Relaxed structures from a DFT study of cyclo[CH2CH2CH2CH2CH] adsorbed on N-terminated ε-TaN(10-11)

They can include metastable forms and reference structures, such as a clean host or a free molecule. Learned potentials proposed many of the starting structures, and made any amorphous part.

A slab (C5H9N48Ta48), relaxed in rev-vdW-DF2 with the first 56 atoms held:
110
Lattice="10.7408 0 0 0 10.4199 0 0 0 27.5" pbc="T T F"
N 3.712 1.023 6
N 9.083 3.628 6
N 3.712 6.233 6
N 9.083 8.838 6
Ta 5.541 0 6.553
Ta 0.17 2.605 6.553
Ta 5.541 5.21 6.553
Ta 0.17 7.815 6.553
Ta 2.224 0 6.961
N 7.594 0.559 6.961
Ta 7.594 2.605 6.961
N 2.224 3.164 6.961
Ta 2.224 5.21 6.961
N 7.594 5.769 6.961
Ta 7.594 7.815 6.961
N 2.224 8.374 6.961
Ta 9.648 0 7.369
Ta 4.277 2.605 7.369
Ta 9.648 5.21 7.369
Ta 4.277 7.815 7.369
N 0.735 1.023 7.922
N 6.106 3.628 7.922
N 0.735 6.233 7.922
N 6.106 8.838 7.922
N 5.292 1.023 8.447
N 10.662 3.628 8.447
N 5.292 6.233 8.447
N 10.662 8.838 8.447
Ta 7.12 0 9
Ta 1.75 2.605 9
Ta 7.12 5.21 9
Ta 1.75 7.815 9
Ta 3.803 0 9.408
N 9.174 0.559 9.408
Ta 9.174 2.605 9.408
N 3.803 3.164 9.408
Ta 3.803 5.21 9.408
N 9.174 5.769 9.408
Ta 9.174 7.815 9.408
N 3.803 8.374 9.408
Ta 0.486 0 9.816
Ta 5.857 2.605 9.816
Ta 0.486 5.21 9.816
Ta 5.857 7.815 9.816
N 2.315 1.023 10.369
N 7.685 3.628 10.369
N 2.315 6.233 10.369
N 7.685 8.838 10.369
N 6.872 1.023 10.894
N 1.501 3.628 10.894
N 6.872 6.233 10.894
N 1.501 8.838 10.894
Ta 8.7 0 11.447
Ta 3.33 2.605 11.447
Ta 8.7 5.21 11.447
Ta 3.33 7.815 11.447
Ta 0.018 2.593 11.848
Ta 5.39 10.406 11.846
N 0.013 0.552 11.852
N 5.377 3.151 11.854
Ta 5.389 5.192 11.853
N 10.739 5.763 11.868
Ta 0.019 7.803 11.852
N 5.389 8.366 11.862
Ta 2.069 0.004 12.261
Ta 7.433 2.599 12.263
Ta 2.053 5.207 12.273
Ta 7.449 7.815 12.275
N 3.906 1.02 12.791
N 9.277 3.629 12.799
N 3.899 6.232 12.798
N 9.277 8.841 12.79
N 8.416 1.002 13.317
N 3.041 3.606 13.336
N 3.048 8.823 13.319
N 8.406 6.196 13.418
Ta 10.347 0.002 13.922
Ta 4.971 2.614 13.934
Ta 10.321 5.206 13.946
Ta 4.978 7.842 13.933
Ta 6.822 5.172 14.245
Ta 6.873 0.011 14.268
N 1.64 0.587 14.311
Ta 1.501 2.588 14.269
N 6.998 3.166 14.32
N 1.619 5.794 14.317
Ta 1.527 7.817 14.252
N 6.98 8.427 14.283
Ta 3.73 0.026 14.595
Ta 9.103 2.597 14.586
Ta 3.724 5.242 14.594
Ta 9.071 7.871 14.661
N 0.054 8.808 15.122
N 5.37 0.972 15.163
N 0.005 3.545 15.164
N 5.367 6.186 15.16
H 9.388 5.249 16.189
C 9.708 6.308 16.238
H 8.327 8.125 16.537
H 1.129 6.723 16.636
H 7.582 6.561 16.904
C 8.56 7.064 16.949
C 0.2 6.454 17.167
H 0.402 5.483 17.65
H 0.033 8.522 17.777
C 10.567 7.525 18.197
C 9.059 7.348 18.377
H 8.559 8.213 18.835
H 8.842 6.462 18.995
H 0.384 7.427 19.14

A slab (C5H9N48Ta48), relaxed in rev-vdW-DF2 with the first 56 atoms held:
110
Lattice="10.7408 0 0 0 10.4199 0 0 0 27.5" pbc="T T F"
N 3.712 1.023 6
N 9.083 3.628 6
N 3.712 6.233 6
N 9.083 8.838 6
Ta 5.541 0 6.553
Ta 0.17 2.605 6.553
Ta 5.541 5.21 6.553
Ta 0.17 7.815 6.553
Ta 2.224 0 6.961
N 7.594 0.559 6.961
Ta 7.594 2.605 6.961
N 2.224 3.164 6.961
Ta 2.224 5.21 6.961
N 7.594 5.769 6.961
Ta 7.594 7.815 6.961
N 2.224 8.374 6.961
Ta 9.648 0 7.369
Ta 4.277 2.605 7.369
Ta 9.648 5.21 7.369
Ta 4.277 7.815 7.369
N 0.735 1.023 7.922
N 6.106 3.628 7.922
N 0.735 6.233 7.922
N 6.106 8.838 7.922
N 5.292 1.023 8.447
N 10.662 3.628 8.447
N 5.292 6.233 8.447
N 10.662 8.838 8.447
Ta 7.12 0 9
Ta 1.75 2.605 9
Ta 7.12 5.21 9
Ta 1.75 7.815 9
Ta 3.803 0 9.408
N 9.174 0.559 9.408
Ta 9.174 2.605 9.408
N 3.803 3.164 9.408
Ta 3.803 5.21 9.408
N 9.174 5.769 9.408
Ta 9.174 7.815 9.408
N 3.803 8.374 9.408
Ta 0.486 0 9.816
Ta 5.857 2.605 9.816
Ta 0.486 5.21 9.816
Ta 5.857 7.815 9.816
N 2.315 1.023 10.369
N 7.685 3.628 10.369
N 2.315 6.233 10.369
N 7.685 8.838 10.369
N 6.872 1.023 10.894
N 1.501 3.628 10.894
N 6.872 6.233 10.894
N 1.501 8.838 10.894
Ta 8.7 0 11.447
Ta 3.33 2.605 11.447
Ta 8.7 5.21 11.447
Ta 3.33 7.815 11.447
Ta 5.39 5.195 11.847
Ta 0.018 7.803 11.848
N 10.739 0.553 11.866
Ta 0.02 2.593 11.852
N 5.388 3.156 11.861
N 0.013 5.762 11.853
N 5.378 8.362 11.855
Ta 5.388 10.403 11.854
Ta 7.448 2.605 12.274
Ta 2.069 5.214 12.262
Ta 7.433 7.809 12.264
Ta 2.053 10.417 12.274
N 3.897 1.023 12.799
N 9.276 3.63 12.79
N 3.907 6.23 12.791
N 9.277 8.839 12.798
N 3.048 3.614 13.319
N 8.416 6.211 13.318
N 3.041 8.816 13.337
N 8.405 0.983 13.414
Ta 4.977 2.632 13.933
Ta 10.347 5.211 13.924
Ta 4.972 7.825 13.934
Ta 10.323 10.417 13.94
Ta 6.82 10.387 14.246
N 1.618 0.588 14.321
Ta 1.526 2.609 14.252
N 6.982 3.211 14.286
Ta 6.873 5.217 14.269
N 1.64 5.799 14.312
Ta 1.499 7.799 14.269
N 7 8.381 14.321
Ta 3.723 0.033 14.596
Ta 3.731 5.237 14.595
Ta 9.103 7.809 14.586
Ta 9.072 2.654 14.655
N 0.051 3.596 15.124
N 5.364 0.979 15.162
N 5.372 6.182 15.162
N 0.001 8.763 15.162
H 9.234 0.079 16.241
C 9.69 1.088 16.249
H 8.342 2.986 16.519
H 0.928 1.848 16.84
H 0.73 0.089 17.038
C 8.683 2 17.016
C 0.215 1.055 17.13
H 7.721 1.496 17.195
H 9.91 3.406 18.125
C 9.404 2.445 18.308
C 10.446 1.35 18.546
H 9.966 0.451 18.968
H 8.696 2.583 19.137
H 0.503 1.663 19.236

A slab (C5H9N48Ta48), relaxed in rev-vdW-DF2 with the first 56 atoms held:
110
Lattice="10.7408 0 0 0 10.4199 0 0 0 27.5" pbc="T T F"
N 3.712 1.023 6
N 9.083 3.628 6
N 3.712 6.233 6
N 9.083 8.838 6
Ta 5.541 0 6.553
Ta 0.17 2.605 6.553
Ta 5.541 5.21 6.553
Ta 0.17 7.815 6.553
Ta 2.224 0 6.961
N 7.594 0.559 6.961
Ta 7.594 2.605 6.961
N 2.224 3.164 6.961
Ta 2.224 5.21 6.961
N 7.594 5.769 6.961
Ta 7.594 7.815 6.961
N 2.224 8.374 6.961
Ta 9.648 0 7.369
Ta 4.277 2.605 7.369
Ta 9.648 5.21 7.369
Ta 4.277 7.815 7.369
N 0.735 1.023 7.922
N 6.106 3.628 7.922
N 0.735 6.233 7.922
N 6.106 8.838 7.922
N 5.292 1.023 8.447
N 10.662 3.628 8.447
N 5.292 6.233 8.447
N 10.662 8.838 8.447
Ta 7.12 0 9
Ta 1.75 2.605 9
Ta 7.12 5.21 9
Ta 1.75 7.815 9
Ta 3.803 0 9.408
N 9.174 0.559 9.408
Ta 9.174 2.605 9.408
N 3.803 3.164 9.408
Ta 3.803 5.21 9.408
N 9.174 5.769 9.408
Ta 9.174 7.815 9.408
N 3.803 8.374 9.408
Ta 0.486 0 9.816
Ta 5.857 2.605 9.816
Ta 0.486 5.21 9.816
Ta 5.857 7.815 9.816
N 2.315 1.023 10.369
N 7.685 3.628 10.369
N 2.315 6.233 10.369
N 7.685 8.838 10.369
N 6.872 1.023 10.894
N 1.501 3.628 10.894
N 6.872 6.233 10.894
N 1.501 8.838 10.894
Ta 8.7 0 11.447
Ta 3.33 2.605 11.447
Ta 8.7 5.21 11.447
Ta 3.33 7.815 11.447
Ta 0.02 2.591 11.848
Ta 0.018 7.804 11.849
Ta 5.392 10.404 11.848
N 0.012 0.55 11.854
N 5.377 3.154 11.855
Ta 5.385 5.197 11.853
N 10.738 5.763 11.857
N 5.389 8.363 11.862
Ta 2.069 0.005 12.262
Ta 7.434 2.6 12.265
Ta 2.052 5.207 12.275
Ta 7.448 7.812 12.277
N 3.91 1.02 12.791
N 9.279 3.629 12.794
N 3.893 6.233 12.801
N 9.274 8.835 12.793
N 8.418 1.001 13.318
N 3.04 3.604 13.34
N 3.048 8.826 13.318
N 8.407 6.19 13.413
Ta 4.973 2.617 13.935
Ta 10.34 5.201 13.925
Ta 4.974 7.84 13.931
Ta 10.346 10.416 13.926
Ta 6.818 5.181 14.242
Ta 1.519 7.816 14.247
Ta 6.878 0.007 14.273
N 1.64 0.589 14.313
Ta 1.498 2.589 14.271
N 7.004 3.174 14.319
N 1.616 5.797 14.336
N 6.978 8.414 14.303
Ta 3.732 0.031 14.595
Ta 9.105 2.6 14.584
Ta 3.722 5.243 14.6
Ta 9.045 7.863 14.673
N 0.058 8.791 15.119
N 5.376 0.973 15.161
N 10.737 3.568 15.159
N 5.354 6.195 15.165
H 7.763 4.985 16.395
C 9.474 6.42 16.431
H 8.55 8.583 16.508
H 10.531 6.292 16.705
C 8.639 5.266 17.03
H 9.24 4.352 17.139
C 8.926 7.695 17.147
H 6.805 7.271 17.398
H 9.722 8.192 17.717
C 7.728 7.245 18.002
C 8.072 5.797 18.353
H 7.208 5.219 18.714
H 7.581 7.897 18.874
H 8.855 5.766 19.13

A slab (C5H9N48Ta48), relaxed in rev-vdW-DF2 with the first 56 atoms held:
110
Lattice="10.7408 0 0 0 10.4199 0 0 0 27.5" pbc="T T F"
N 3.712 1.023 6
N 9.083 3.628 6
N 3.712 6.233 6
N 9.083 8.838 6
Ta 5.541 0 6.553
Ta 0.17 2.605 6.553
Ta 5.541 5.21 6.553
Ta 0.17 7.815 6.553
Ta 2.224 0 6.961
N 7.594 0.559 6.961
Ta 7.594 2.605 6.961
N 2.224 3.164 6.961
Ta 2.224 5.21 6.961
N 7.594 5.769 6.961
Ta 7.594 7.815 6.961
N 2.224 8.374 6.961
Ta 9.648 0 7.369
Ta 4.277 2.605 7.369
Ta 9.648 5.21 7.369
Ta 4.277 7.815 7.369
N 0.735 1.023 7.922
N 6.106 3.628 7.922
N 0.735 6.233 7.922
N 6.106 8.838 7.922
N 5.292 1.023 8.447
N 10.662 3.628 8.447
N 5.292 6.233 8.447
N 10.662 8.838 8.447
Ta 7.12 0 9
Ta 1.75 2.605 9
Ta 7.12 5.21 9
Ta 1.75 7.815 9
Ta 3.803 0 9.408
N 9.174 0.559 9.408
Ta 9.174 2.605 9.408
N 3.803 3.164 9.408
Ta 3.803 5.21 9.408
N 9.174 5.769 9.408
Ta 9.174 7.815 9.408
N 3.803 8.374 9.408
Ta 0.486 0 9.816
Ta 5.857 2.605 9.816
Ta 0.486 5.21 9.816
Ta 5.857 7.815 9.816
N 2.315 1.023 10.369
N 7.685 3.628 10.369
N 2.315 6.233 10.369
N 7.685 8.838 10.369
N 6.872 1.023 10.894
N 1.501 3.628 10.894
N 6.872 6.233 10.894
N 1.501 8.838 10.894
Ta 8.7 0 11.447
Ta 3.33 2.605 11.447
Ta 8.7 5.21 11.447
Ta 3.33 7.815 11.447
Ta 0.021 2.589 11.85
N 0.001 5.77 11.845
Ta 5.388 10.408 11.845
N 0.013 0.548 11.854
N 5.378 3.152 11.854
Ta 5.392 5.194 11.851
Ta 0.013 7.811 11.853
N 5.394 8.368 11.86
Ta 2.069 0.001 12.26
Ta 7.434 2.599 12.262
Ta 2.061 5.208 12.268
Ta 7.461 7.814 12.285
N 3.904 1.02 12.791
N 9.276 3.623 12.79
N 3.9 6.23 12.796
N 9.263 8.843 12.808
N 8.413 1 13.321
N 3.041 3.603 13.339
N 3.052 8.82 13.319
N 8.428 6.2 13.424
Ta 4.972 2.614 13.934
Ta 10.366 5.177 13.905
Ta 4.987 7.842 13.928
Ta 10.348 10.41 13.926
Ta 1.513 7.811 14.243
Ta 6.865 0.015 14.263
N 1.634 0.58 14.311
Ta 1.504 2.583 14.271
N 7.002 3.166 14.322
Ta 6.842 5.175 14.252
N 1.627 5.795 14.33
N 6.973 8.443 14.275
Ta 3.726 0.026 14.594
Ta 9.1 2.617 14.588
Ta 3.726 5.238 14.595
Ta 9.061 7.843 14.756
N 5.363 6.188 15.139
N 0.055 8.795 15.132
N 5.364 0.976 15.164
N 0.003 3.574 15.158
H 9.962 6.455 16.026
H 7.285 5.321 16.737
C 8.507 7.901 16.918
C 9.622 6.912 17.094
H 6.325 7.523 17.051
H 8.754 8.929 17.213
H 10.583 7.318 17.436
H 9.501 4.757 17.591
C 7.261 7.318 17.592
C 7.554 5.816 17.697
C 9.069 5.725 17.891
H 6.973 5.301 18.475
H 7.155 7.743 18.607
H 9.328 5.891 18.95

A slab (C5H9N48Ta48), relaxed in rev-vdW-DF2 with the first 56 atoms held:
110
Lattice="10.7408 0 0 0 10.4199 0 0 0 27.5" pbc="T T F"
N 3.712 1.023 6
N 9.083 3.628 6
N 3.712 6.233 6
N 9.083 8.838 6
Ta 5.541 0 6.553
Ta 0.17 2.605 6.553
Ta 5.541 5.21 6.553
Ta 0.17 7.815 6.553
Ta 2.224 0 6.961
N 7.594 0.559 6.961
Ta 7.594 2.605 6.961
N 2.224 3.164 6.961
Ta 2.224 5.21 6.961
N 7.594 5.769 6.961
Ta 7.594 7.815 6.961
N 2.224 8.374 6.961
Ta 9.648 0 7.369
Ta 4.277 2.605 7.369
Ta 9.648 5.21 7.369
Ta 4.277 7.815 7.369
N 0.735 1.023 7.922
N 6.106 3.628 7.922
N 0.735 6.233 7.922
N 6.106 8.838 7.922
N 5.292 1.023 8.447
N 10.662 3.628 8.447
N 5.292 6.233 8.447
N 10.662 8.838 8.447
Ta 7.12 0 9
Ta 1.75 2.605 9
Ta 7.12 5.21 9
Ta 1.75 7.815 9
Ta 3.803 0 9.408
N 9.174 0.559 9.408
Ta 9.174 2.605 9.408
N 3.803 3.164 9.408
Ta 3.803 5.21 9.408
N 9.174 5.769 9.408
Ta 9.174 7.815 9.408
N 3.803 8.374 9.408
Ta 0.486 0 9.816
Ta 5.857 2.605 9.816
Ta 0.486 5.21 9.816
Ta 5.857 7.815 9.816
N 2.315 1.023 10.369
N 7.685 3.628 10.369
N 2.315 6.233 10.369
N 7.685 8.838 10.369
N 6.872 1.023 10.894
N 1.501 3.628 10.894
N 6.872 6.233 10.894
N 1.501 8.838 10.894
Ta 8.7 0 11.447
Ta 3.33 2.605 11.447
Ta 8.7 5.21 11.447
Ta 3.33 7.815 11.447
N 0.002 0.56 11.845
Ta 5.386 5.199 11.844
Ta 0.021 7.799 11.85
Ta 0.013 2.602 11.853
N 5.393 3.16 11.858
N 0.013 5.759 11.855
N 5.378 8.36 11.854
Ta 5.393 10.402 11.854
Ta 7.459 2.605 12.278
Ta 2.068 5.209 12.262
Ta 7.434 7.807 12.261
Ta 2.063 10.418 12.269
N 3.903 1.021 12.799
N 9.261 3.636 12.805
N 3.901 6.229 12.792
N 9.276 8.833 12.79
N 3.048 3.607 13.323
N 8.415 6.211 13.32
N 3.041 8.812 13.34
N 8.427 0.986 13.434
Ta 4.987 2.632 13.929
Ta 10.344 5.203 13.926
Ta 4.97 7.822 13.933
Ta 10.37 10.384 13.902
Ta 1.508 2.598 14.249
N 1.631 0.583 14.329
N 6.964 3.24 14.252
Ta 6.864 5.228 14.26
N 1.631 5.787 14.315
Ta 1.506 7.791 14.273
N 7.002 8.371 14.321
Ta 6.842 10.379 14.252
Ta 3.735 0.03 14.597
Ta 3.725 5.234 14.595
Ta 9.101 7.827 14.588
Ta 9.053 2.646 14.743
N 0.039 3.575 15.14
N 5.381 0.974 15.153
N 5.361 6.184 15.164
N 0.006 8.786 15.157
H 9.879 1.24 15.988
H 7.218 2.291 16.792
C 8.277 2.576 16.828
C 9.245 1.453 17.005
H 8.817 0.446 17.125
H 0.016 3.915 17.531
H 8.468 4.681 17.494
H 0.558 1.569 17.832
C 8.627 3.655 17.864
C 10.268 1.869 18.078
C 10.096 3.39 18.233
H 7.979 3.525 18.751
H 9.99 1.348 19.009
H 10.34 3.73 19.25
